Relaxed point defects in Hg4SeS3 (Pmn21)

Each is one defect in a periodic cell, named by the atoms that it adds and removes. Nearby atoms may have rearranged, and its site needn't be the most stable one. Unless it was free, the lattice is the bulk crystal's, which may come from another functional.

S in place of one Hg atom (Hg23S19Se6, charge +2), loosely relaxed in r2SCAN+rVV10:
48
Lattice="0 7.2967 -6.8842 8.417 0 -6.8842 -8.417 -7.2967 -6.8842" pbc="T T T"
Hg 2.023 2.197 -17.379
Hg 0.012 -1.266 -17.233
S -2.184 -2.347 -16.503
Se -0.161 1.236 -16.364
Hg -2.423 -2.859 -14.106
Hg 2.309 -2.783 -13.975
Hg -4.292 1.102 -13.984
Hg -0.086 -6.279 -13.877
Hg 4.242 1.237 -13.926
Hg 6.431 4.73 -13.921
Hg 0.005 1.733 -13.766
S -2.249 2.381 -13.019
S 2.2 2.518 -13.03
S -2.093 -4.973 -12.914
Se -4.179 -1.294 -12.934
S 0.389 -1.297 -12.389
Hg -6.281 -4.811 -10.521
Hg -2.115 2.418 -10.494
Hg 2.139 2.55 -10.466
Hg 6.244 2.562 -10.532
Hg -2.245 -4.564 -10.391
S 0.475 -1.408 -10.442
Hg 4.107 6.216 -10.441
Hg -4.196 -1.114 -10.262
Hg 4.528 -0.923 -10.315
S 2.17 -2.4 -9.728
S -4.229 -5.998 -9.606
Se 0.043 1.211 -9.593
S -4.24 1.331 -9.569
S -2.087 4.815 -9.577
S 2.098 4.924 -9.55
S -6.314 -2.416 -9.54
S -2.104 -2.276 -9.508
S 4.202 1.383 -9.495
Hg -2.199 -2.487 -7.019
Hg 1.966 -2.333 -7.029
Hg 2.035 4.853 -7.008
Hg 0.01 1.085 -6.949
Hg 4.146 1.233 -6.906
Se 4.228 -1.295 -6.206
S -2.08 2.36 -6.162
S 2.046 2.43 -6.158
S -6.381 -5.029 -6.124
S -0.1 -1.295 -6.097
Se -4.28 -1.203 -6.047
S -0.024 5.99 -6.025
Hg 0.009 -1.228 -3.529
Se -0.053 1.28 -2.706

S in place of one Hg atom (Hg23S19Se6, charge +1, atomic moments summing to 0.7 μB), loosely relaxed in r2SCAN+rVV10:
48
Lattice="0 7.2967 -6.8842 8.417 0 -6.8842 -8.417 -7.2967 -6.8842" pbc="T T T"
Hg 1.899 1.99 -17.443
Hg 0.017 -1.23 -17.25
S -2.165 -2.293 -16.384
Se -0.257 1.25 -16.282
Hg -4.224 1.069 -14.07
Hg -0.02 -6.297 -13.964
Hg 6.478 4.68 -13.95
Hg -2.322 -2.784 -13.938
Hg 4.185 1.178 -13.911
Hg 2.16 -2.696 -13.827
Hg 0.068 1.719 -13.665
S -2.229 2.34 -12.966
S 2.228 2.571 -12.954
S -2.022 -4.991 -12.889
Se -4.155 -1.252 -12.841
S 0.328 -1.403 -12.427
S 0.614 -1.784 -10.486
Hg 6.154 2.676 -10.505
Hg 4.145 6.132 -10.532
Hg -6.335 -4.791 -10.441
Hg -2.315 -4.482 -10.393
Hg -2.128 2.558 -10.395
Hg 1.882 2.555 -10.352
Hg 4.582 -0.756 -10.33
Hg -4.274 -1.066 -10.113
S 2.415 -2.578 -9.906
S -4.25 -6.038 -9.667
Se -0.119 1.089 -9.658
S -2.037 4.957 -9.591
S -2.154 -2.211 -9.522
S -4.293 1.398 -9.546
S 4.112 1.482 -9.461
S 2.107 4.964 -9.517
S -6.367 -2.41 -9.449
Hg 2.006 -2.343 -7.209
Hg -2.169 -2.616 -7.069
Hg 0.026 1.22 -7.068
Hg 2.11 4.881 -6.965
Hg 4.192 1.288 -6.873
S -0.047 -1.282 -6.26
Se 4.253 -1.283 -6.272
S -6.331 -5.081 -6.172
S -2.112 2.353 -6.122
S 2.063 2.443 -6.107
Se -4.205 -1.241 -6.036
S -0.005 5.99 -6.023
Hg 0.111 -1.233 -3.738
Se -0.133 1.257 -2.775

Se in place of one Hg atom (Hg23S18Se7, charge +2), relaxed in r2SCAN+rVV10:
48
Lattice="0 7.2967 -6.8842 8.417 0 -6.8842 -8.417 -7.2967 -6.8842" pbc="T T T"
Hg 2.165 2.064 -17.357
Hg -0.009 -1.229 -17.255
S -2.177 -2.319 -16.459
Se -0.105 1.293 -16.412
Hg 6.499 4.668 -13.98
Hg -2.087 -2.477 -13.914
Hg -4.278 1.204 -13.933
Hg 4.304 1.183 -13.857
Hg 0.033 -6.21 -13.831
Hg 2.087 -2.52 -13.84
Hg -0.034 1.01 -13.764
S 2.111 2.291 -13.152
S -2.071 -4.909 -13.08
Se -4.236 -1.259 -12.966
S -2.119 2.303 -13.043
S 0.004 -1.361 -12.909
Hg 2.173 2.552 -10.685
Hg -2.235 -4.776 -10.581
Hg -2.066 2.454 -10.538
Hg -6.247 -4.739 -10.377
Hg -0.338 -1.091 -10.425
Hg 6.3 2.589 -10.353
Hg 4.121 6.153 -10.449
Hg -4.239 -1.133 -10.314
Hg 4.509 -0.949 -10.291
S -4.219 -6.05 -9.594
S 4.166 1.374 -9.561
S -2.053 4.844 -9.607
S 2.118 4.84 -9.565
S -2.186 -2.462 -9.503
S -6.333 -2.367 -9.487
S -4.11 1.291 -9.518
Se 0.085 1.28 -9.528
S 2.178 -2.313 -9.172
Hg -2.079 -2.61 -6.955
Se 2.135 -2.388 -7.049
Hg 4.13 1.516 -7.022
Hg 2.008 4.831 -7
Hg -0.022 1.194 -6.867
Se 4.21 -1.192 -6.286
S -0.027 -1.259 -6.158
S -6.334 -4.907 -6.086
S 2.035 2.445 -6.05
S -0.045 6.017 -6.059
Se -4.183 -1.277 -6.017
S -2.104 2.399 -6.04
Hg 0.089 -1.255 -3.581
Se -0.005 1.23 -2.702

Se in place of one Hg atom (Hg23S18Se7, charge +1, atomic moments summing to 0.7 μB), loosely relaxed in r2SCAN+rVV10:
48
Lattice="0 7.2967 -6.8842 8.417 0 -6.8842 -8.417 -7.2967 -6.8842" pbc="T T T"
Hg 0.057 -1.202 -17.273
Hg 2.197 2.243 -17.285
S -2.156 -2.288 -16.491
Se -0.065 1.287 -16.376
Hg -2.115 -2.465 -13.958
Hg -4.321 1.191 -13.96
Hg 6.566 4.537 -14.01
Hg -0.016 -6.199 -13.798
Hg 2.084 -2.544 -13.85
Hg 4.029 1.339 -13.796
Hg 0.023 0.978 -13.704
S -2.147 2.253 -13.061
S 1.948 2.473 -13.061
S -2.097 -4.881 -13.042
S -0.014 -1.415 -12.909
Se -4.235 -1.261 -12.922
Hg -2.076 2.441 -10.567
Hg 2.178 2.429 -10.598
Hg -2.179 -4.755 -10.519
Hg -6.228 -4.744 -10.456
Hg 4.509 -0.955 -10.469
Hg -0.1 -1.131 -10.399
Hg 4.076 6.115 -10.447
Hg 6.31 2.597 -10.339
Hg -4.171 -1.106 -10.249
S -4.218 -6.065 -9.622
S -2.081 4.828 -9.604
S -6.297 -2.386 -9.502
S -2.104 -2.425 -9.503
S 2.287 -2.348 -9.535
S -4.113 1.306 -9.468
S 4.207 1.338 -9.519
S 2.119 4.803 -9.533
Se 0.032 1.279 -9.438
Se 2.23 -2.036 -7.351
Hg -2.05 -2.651 -6.962
Hg 4.103 1.515 -6.968
Hg 2.036 4.823 -6.983
Hg -0.169 1.007 -6.784
Se 4.313 -1.195 -6.352
Se -4.18 -1.232 -6.16
S -6.351 -4.918 -6.051
S 1.936 2.395 -6.097
S -0.05 5.998 -6.07
S -0.078 -1.36 -6.003
S -2.194 2.345 -6.011
Hg 0.069 -1.247 -3.455
Se 0.014 1.262 -2.66

Hg in place of one S atom (Hg25S17Se6, charge +2), relaxed in r2SCAN+rVV10:
48
Lattice="0 7.2967 -6.8842 8.417 0 -6.8842 -8.417 -7.2967 -6.8842" pbc="T T T"
Hg 0.029 -1.307 -17.332
Hg 2.155 2.475 -16.795
S -2.112 -2.397 -16.499
Se -0.061 1.181 -16.402
Hg -3.811 1.033 -14.071
Hg -2.164 -2.446 -13.997
Hg 2.043 -1.995 -14.005
Hg -0.424 -6.395 -13.927
Hg 6.37 4.726 -13.897
Hg 4.243 1.234 -13.797
Hg 0.002 1.125 -13.687
S -2.139 -4.824 -13.053
S 2.104 2.416 -13.058
Se -4.302 -1.252 -12.975
S -0.094 -1.321 -12.964
S -2.084 2.417 -12.941
Hg -2.102 -4.759 -10.528
Hg 2.181 2.504 -10.523
Hg 6.249 2.496 -10.46
Hg -6.233 -4.804 -10.43
Hg 0.01 -1.217 -10.398
Hg -2.098 2.541 -10.377
Hg 4.231 6.141 -10.435
Hg -4.153 -1.131 -10.324
Hg 4.248 -1.096 -10.28
S -4.165 -6.028 -9.623
S -6.271 -2.406 -9.577
S -2.098 -2.411 -9.589
S 2.121 -2.362 -9.569
S 2.146 4.895 -9.622
S -4.143 1.255 -9.512
Se 0.037 1.261 -9.538
S 4.201 1.306 -9.541
S -2.103 4.921 -9.545
Hg -1.999 -2.548 -7.084
Hg 2.02 4.716 -7.138
Hg 2.049 -2.438 -6.991
Hg 4.123 1.293 -6.991
Hg 0.003 1.093 -6.89
Se 4.241 -1.221 -6.178
Hg -6.331 -4.88 -6.118
Se -4.138 -1.286 -6.067
S -0.022 -1.299 -6.097
S -2.067 2.381 -6.111
S 2.053 2.42 -6.076
S 0.022 5.97 -6.107
Hg 0.023 -1.285 -3.55
Se 0.008 1.241 -2.698

Hg in place of one S atom (Hg25S17Se6, charge -2), relaxed in r2SCAN+rVV10:
48
Lattice="0 7.2967 -6.8842 8.417 0 -6.8842 -8.417 -7.2967 -6.8842" pbc="T T T"
Hg -0.067 -1.44 -17.342
Hg 2.211 2.619 -17.291
Se 0.018 1.175 -16.534
S -2.111 -2.425 -16.225
Hg 1.179 -2.9 -14.28
Hg -0.048 1.673 -13.963
Hg 6.307 4.758 -13.968
Hg -4.276 1.179 -13.824
Hg 4.116 1.153 -13.778
Hg -0.108 -6.275 -13.614
Hg -1.386 -2.375 -13.503
S 2.168 2.743 -13.062
S -2.165 -4.963 -13.002
Se -3.944 -1.32 -13.031
S -2.156 2.371 -12.88
Hg 1.378 -0.422 -12.796
Hg -0.623 -1.358 -11.017
Hg -6.22 -4.922 -10.566
Hg -2.211 -4.842 -10.469
Hg 4.121 -1.209 -10.488
Hg 2.037 2.501 -10.499
Hg 6.261 2.547 -10.357
Hg -4.153 -1.142 -10.338
Hg -2.019 2.42 -10.269
Hg 4.264 6.035 -10.237
S -6.263 -2.489 -9.766
S 1.905 -2.282 -9.713
S 4.157 1.235 -9.653
S -2.165 4.892 -9.618
S -4.244 -6.107 -9.509
Se 0.045 1.029 -9.543
S -4.221 1.274 -9.508
S 2.093 4.856 -9.508
S -2.249 -2.564 -9.336
Hg 2.175 -2.194 -7.237
Hg 4.178 1.277 -7.11
Hg -0.151 1.177 -6.922
Hg 2.257 4.834 -6.909
Hg -1.993 -2.473 -6.802
Se -4.345 -1.42 -6.254
S 2.049 2.36 -6.198
S -6.352 -5.005 -6.084
S -2.192 2.409 -6.053
S 0.027 5.871 -6.146
S 0.072 -1.231 -6.039
Se 4.294 -1.174 -6.039
Hg 0.027 -1.216 -3.477
Se -0.003 1.261 -2.576

Hg in place of one S atom (Hg25S17Se6, charge -4), loosely relaxed in r2SCAN+rVV10:
48
Lattice="0 7.2967 -6.8842 8.417 0 -6.8842 -8.417 -7.2967 -6.8842" pbc="T T T"
Hg 0.114 -1.176 -16.944
Se 0.17 1.378 -16.352
S -2.082 -2.42 -16.323
Hg 0.222 -4.56 -14.346
Hg 3.947 1.214 -14.144
Hg 6.557 4.927 -14.014
Hg -0.256 1.124 -13.734
Hg 2.304 -2.941 -13.644
Hg -1.981 -2.603 -13.637
Se -4.076 -1.09 -13.194
S 0.114 -1.22 -12.964
S 2.011 2.4 -12.981
S -2.204 2.497 -13.001
S -2.176 -5.024 -12.888
Hg -7.439 0.401 -12.914
Hg 2.027 -4.574 -11.255
Hg 6.411 2.688 -10.746
Hg -6.18 -4.695 -10.618
Hg -4.195 -1.054 -10.543
Hg -2.168 2.467 -10.464
Hg 2.256 2.52 -10.459
Hg 0.074 -1.213 -10.421
Hg -2.114 -4.892 -10.331
Hg 4.197 -1.01 -10.344
Hg 4.38 6.297 -10.307
S -4.352 1.376 -9.745
S -2.095 -2.355 -9.625
S 2.195 -2.37 -9.579
S 4.359 1.391 -9.597
S 2.205 4.931 -9.582
S -4.243 -5.96 -9.464
S -6.105 -2.381 -9.497
Se 0.031 1.315 -9.538
Hg 2.122 -2.559 -7.091
Hg -2.032 -2.468 -7.08
Hg 4.269 1.126 -7.032
Hg 2.243 4.79 -7.012
Hg -4.846 -5.549 -6.821
Hg -0.117 1.221 -6.822
S 2.147 2.282 -6.268
S -2.31 2.355 -6.344
S 0.058 -1.262 -6.202
Se 4.3 -1.364 -6.092
Se -4.192 -1.179 -6.13
S 0.088 5.019 -5.628
Hg 0.081 -1.287 -3.629
Se 0.011 1.245 -2.925
S -2.098 -2.355 -2.738

Hg in place of one S atom (Hg25S17Se6, charge -1, atomic moments summing to 0.7 μB), loosely relaxed in r2SCAN+rVV10:
48
Lattice="0 7.2967 -6.8842 8.417 0 -6.8842 -8.417 -7.2967 -6.8842" pbc="T T T"
Hg -0.077 -1.479 -17.371
Hg 2.211 2.586 -17.285
Se 0.039 1.137 -16.511
S -2.133 -2.411 -16.255
Hg 1.104 -2.955 -14.168
Hg -0.087 1.653 -13.959
Hg -4.269 1.235 -13.868
Hg 6.347 4.758 -13.948
Hg 4.196 1.154 -13.804
Hg -0.132 -6.321 -13.656
Hg -1.43 -2.311 -13.493
S 2.16 2.669 -13.086
S -2.15 -4.952 -13.038
Se -3.913 -1.269 -13.047
S -2.178 2.448 -12.92
Hg 1.351 -0.403 -12.661
Hg -0.398 -1.46 -10.759
Hg -2.181 -4.981 -10.519
Hg -6.246 -4.839 -10.527
Hg 4.195 -1.135 -10.473
Hg 2.041 2.514 -10.523
Hg -4.219 -1.127 -10.375
Hg -2.056 2.462 -10.311
Hg 6.25 2.554 -10.347
Hg 4.271 6.064 -10.303
S 1.996 -2.318 -9.674
S -6.291 -2.456 -9.615
S 4.138 1.268 -9.625
S -2.154 4.908 -9.603
S -4.262 -6.09 -9.533
S -2.262 -2.589 -9.481
Se 0.012 1.092 -9.544
S -4.209 1.266 -9.519
S 2.103 4.876 -9.547
Hg 2.075 -2.239 -7.169
Hg 4.194 1.242 -7.074
Hg 2.315 4.787 -6.985
Hg -2.066 -2.428 -6.934
Hg -0.098 1.201 -6.913
Se -4.416 -1.402 -6.231
S 2.08 2.372 -6.166
S 0.089 5.848 -6.155
S -6.369 -5.037 -6.075
S -0.009 -1.227 -6.066
Se 4.266 -1.222 -6.086
S -2.163 2.408 -6.048
Hg 0.018 -1.213 -3.49
Se -0.008 1.263 -2.596

Hg in place of one Se atom (Hg25S18Se5, charge +2), relaxed in r2SCAN+rVV10:
48
Lattice="0 7.2967 -6.8842 8.417 0 -6.8842 -8.417 -7.2967 -6.8842" pbc="T T T"
Hg 2.505 2.699 -17.521
Hg 0.031 -1.719 -17.406
S -2.164 -2.353 -16.456
Hg 0.004 1.206 -16.441
Hg -2.11 -2.502 -13.919
Hg 2.101 -2.487 -13.907
Hg -4.196 1.226 -13.883
Hg 6.356 4.742 -13.94
Hg 0 -6.235 -13.803
Hg 4.222 1.227 -13.799
Hg -0.016 1.124 -13.313
S -2.079 -4.913 -13.065
Se -4.245 -1.257 -13.015
S -0.007 -1.339 -13.031
S -2.121 2.413 -12.978
S 2.099 2.421 -13.028
Hg -2.446 -4.574 -10.651
Hg 0.046 -1.224 -10.462
Hg 2.153 2.545 -10.454
Hg 6.247 2.518 -10.455
Hg -6.28 -4.787 -10.439
Hg -4.082 -1.11 -10.398
Hg -2.181 2.521 -10.387
Hg 4.172 6.22 -10.431
Hg 4.226 -1.067 -10.29
S -4.187 -5.992 -9.552
S -6.212 -2.363 -9.56
S 2.115 -2.4 -9.556
Se -0.011 1.253 -9.555
S -2.122 4.918 -9.578
S 2.134 4.929 -9.577
S -2.049 -2.404 -9.526
S -4.237 1.245 -9.493
S 4.192 1.324 -9.544
Hg 2.03 4.74 -7.064
Hg -2.035 -2.482 -6.969
Hg 2.031 -2.466 -7.002
Hg 4.147 1.25 -6.99
Hg -0.01 1.118 -6.89
S -6.339 -4.905 -6.169
Se 4.223 -1.251 -6.161
Se -4.197 -1.264 -6.066
S 0.003 -1.275 -6.086
S -2.087 2.393 -6.108
S 2.07 2.403 -6.091
S -0.007 5.98 -6.106
Hg 0.015 -1.25 -3.535
Se -0.017 1.262 -2.662

Hg in place of one Se atom (Hg25S18Se5, charge -2), relaxed in r2SCAN+rVV10:
48
Lattice="0 7.2967 -6.8842 8.417 0 -6.8842 -8.417 -7.2967 -6.8842" pbc="T T T"
Hg -0.331 -0.584 -18.65
Hg 1.689 2.292 -17.163
S -1.971 -2.486 -16.055
Hg -0.384 0.145 -16.129
Hg -0.104 -5.694 -14.326
Hg -4.284 1.41 -14.126
Hg 6.196 4.665 -14.131
Hg 1.681 -2.56 -13.917
Hg 3.982 1.235 -13.793
Hg -0.029 0.887 -13.63
Hg -2.446 -2.754 -13.516
S -2.152 2.374 -12.94
S -2.003 -5.115 -12.772
Se -4.295 -1.091 -12.801
S 1.95 2.389 -12.822
Se 4.29 5.929 -12.806
S -0.122 -1.544 -12.504
Hg 6.241 2.937 -10.724
Hg -2.883 2.51 -10.554
Hg 4.327 -0.935 -10.461
Hg -5.995 -4.877 -10.354
Hg -0.797 -4.041 -10.369
Hg 2.198 2.526 -10.237
Hg -4.366 -1.624 -10.053
Hg 0.624 -0.847 -10.124
Hg 4.694 6.353 -10.109
S -2.138 4.819 -9.798
S -3.74 -5.771 -9.691
S -6.612 -2.465 -9.577
S 2.455 4.988 -9.627
S -4.626 1.115 -9.511
S 4.358 1.376 -9.52
Se -0.164 1.525 -9.504
S 2.411 -2.361 -9.363
S -2.02 -2.024 -9.425
S -0.001 5.965 -7.218
Hg 4.33 1.039 -6.985
Hg 2.224 4.718 -7.02
Hg -2.133 -2.572 -6.947
Hg 1.998 -2.508 -6.871
Hg 0.161 1.059 -6.906
S -6.37 -5.017 -6.18
Se -4.395 -1.321 -6.169
S -2.174 2.303 -6.231
S 2.239 2.352 -6.133
S -0.047 -1.284 -5.994
Hg 0.204 -1.389 -3.352
Se 0.008 1.309 -3.104

Hg in place of one Se atom (Hg25S18Se5, charge -4), loosely relaxed in r2SCAN+rVV10:
48
Lattice="0 7.2967 -6.8842 8.417 0 -6.8842 -8.417 -7.2967 -6.8842" pbc="T T T"
Hg 1.179 -0.604 -17.007
Hg 2.525 2.496 -16.71
S -1.719 -2.272 -16.484
Hg -0.116 0.733 -14.528
Hg 1.63 -2.614 -14.086
Hg -4.438 1.496 -14.106
Hg 6.403 4.909 -14.092
Hg -2.133 -2.532 -13.959
Hg 4.173 1.358 -13.509
Hg -0.074 -6.146 -13.365
S -2.149 2.367 -13.308
S -2.29 -4.886 -13.077
Se -4.24 -1.147 -13.056
S 1.91 2.376 -13.107
S -0.046 -1.439 -12.813
Hg -2.158 2.465 -10.846
Hg -6.566 -4.561 -10.749
Hg 1.934 2.463 -10.56
Hg 4.515 -0.971 -10.49
Hg -4.328 -1.078 -10.399
Hg -2.564 -5.757 -10.283
Hg 0.23 -1.822 -10.262
Hg 6.286 2.636 -10.259
Hg 4.466 5.819 -10.249
Hg -0.046 -5.104 -10.14
S -2.103 -2.453 -9.772
Se -0.098 1.048 -9.769
S -4.856 -6.455 -9.664
S -1.967 4.846 -9.725
S 2.089 4.849 -9.697
S 4.151 1.41 -9.642
S 2.475 -2.099 -9.334
S -3.826 1.191 -9.334
S -5.36 -3.126 -9.125
Hg -2.291 -2.48 -7.286
Hg -0.254 1.189 -7.176
Hg 1.944 5.109 -7.167
Hg 4.045 1.275 -7.048
Hg 2.035 -2.474 -6.802
S 1.889 2.5 -6.321
Se -4.354 -1.249 -6.161
S -0.135 -1.235 -6.206
Se 4.254 -1.214 -6.083
S -2.095 2.527 -6.034
S -0.084 5.958 -5.96
S -6.346 -4.907 -5.925
Hg 0.088 -0.982 -3.708
Se -0.024 1.31 -2.484

Hg in place of one Se atom (Hg25S18Se5, charge -3, atomic moments summing to 0.6 μB), relaxed in r2SCAN+rVV10:
48
Lattice="0 7.2967 -6.8842 8.417 0 -6.8842 -8.417 -7.2967 -6.8842" pbc="T T T"
Hg 2.203 2.586 -17.323
Hg -0.274 1.324 -17.089
Hg 1.107 -1.043 -16.782
S -1.758 -2.306 -16.646
Hg -0.098 0.96 -14.367
Hg -2.052 -2.578 -14.187
Hg -4.282 1.312 -14.098
Hg 1.828 -2.572 -14.01
Hg 6.512 4.801 -13.988
Hg 4.12 1.263 -13.729
Hg -0.204 -6.217 -13.153
S -2.138 2.376 -13.155
Se -4.18 -1.227 -13.125
S 1.924 2.338 -13.071
S -2.329 -4.787 -13.017
S -0.051 -1.379 -12.971
Hg -2.232 2.467 -10.662
Hg -6.667 -4.794 -10.589
Hg 0.199 -1.437 -10.467
Hg -4.251 -0.991 -10.505
Hg 2.078 2.508 -10.546
Hg 6.308 2.573 -10.426
Hg 4.503 6.04 -10.387
Hg -2.585 -4.57 -10.282
Hg 4.389 -1.009 -10.339
S -4.48 -6.195 -9.756
Se -0.06 1.184 -9.67
S 2.18 4.921 -9.678
S -2.06 -2.211 -9.574
S 4.17 1.388 -9.567
S -2.037 4.848 -9.637
S 2.299 -2.311 -9.456
S -4.173 1.29 -9.459
S -5.368 -3.023 -9.298
Hg 1.945 5.025 -7.166
Hg -2.175 -2.493 -7.03
Hg -0.115 1.093 -7.045
Hg 4.036 1.275 -6.965
Hg 2.054 -2.546 -6.893
S -6.33 -4.951 -6.157
Se 4.257 -1.263 -6.206
S 1.91 2.491 -6.215
Se -4.32 -1.276 -6.08
S -0.044 -1.275 -6.1
S -2.141 2.391 -6.111
S -0.006 5.875 -5.874
Hg 0.06 -1.092 -3.546
Se -0.117 1.236 -2.355
